Relaxed point defects in Zr3Sn4Cu4 (I-42m)

Each is one defect in a periodic cell, named by the atoms that it adds and removes. Nearby atoms may have rearranged, and its site needn't be the most stable one. Unless it was free, the lattice is the bulk crystal's, which may come from another functional.

One Cu vacancy (Cu19Sn20Zr15), relaxed in r2SCAN:
54
Lattice="9.2296 3.0765 -6.145 -3.0765 9.2296 -6.145 -3.0765 9.2296 6.145" pbc="T T T"
Zr 6.155 9.239 -9.218
Zr 3.083 12.31 -9.22
Cu 4.638 7.675 -7.678
Cu 1.507 10.807 -7.677
Cu 4.634 13.83 -7.677
Zr 6.151 6.146 -6.144
Sn 3.069 6.158 -6.145
Sn 0.027 9.227 -6.149
Sn 6.173 9.227 -6.146
Sn 3.055 12.307 -6.147
Zr 6.149 12.307 -6.139
Sn -0.003 15.359 -6.142
Sn 3.075 18.452 -6.145
Zr -0.085 12.225 -6.026
Cu 4.625 4.631 -4.609
Cu 1.508 7.672 -4.595
Cu 7.669 7.661 -4.593
Cu 4.627 10.778 -4.616
Cu 1.514 13.819 -4.615
Cu 1.522 19.983 -4.618
Sn 3.072 3.073 -3.163
Sn -3.07 9.24 -3.193
Sn 3.054 9.229 -3.186
Zr -0.09 9.337 -3.154
Zr -2.97 12.215 -3.151
Sn -3.076 15.36 -3.189
Sn 3.075 15.383 -3.193
Zr 3.078 6.151 -3.074
Zr 6.148 9.229 -3.071
Zr 3.081 12.306 -3.075
Zr -0.002 15.385 -3.074
Sn 6.175 6.148 -2.963
Sn -0.002 6.173 -2.957
Sn 0.008 12.314 -2.953
Sn -0.005 18.464 -2.951
Cu 1.567 4.592 -1.53
Cu -1.553 7.721 -1.54
Cu 4.599 7.697 -1.531
Cu 1.553 10.741 -1.543
Cu -1.563 13.861 -1.539
Cu 4.603 13.861 -1.526
Cu -4.596 16.906 -1.53
Sn -0.005 3.105 0
Sn -0.003 9.236 -0.023
Zr 3.075 9.224 0.001
Sn -3.073 12.305 -0.021
Sn 3.063 12.3 -0.004
Zr -3.078 15.382 0.001
Cu 1.551 7.705 1.526
Cu -1.553 10.755 1.53
Cu -4.596 13.859 1.529
Zr 0 9.227 3.066
Zr -3.077 12.311 3.069
Sn -3.073 9.232 3.18
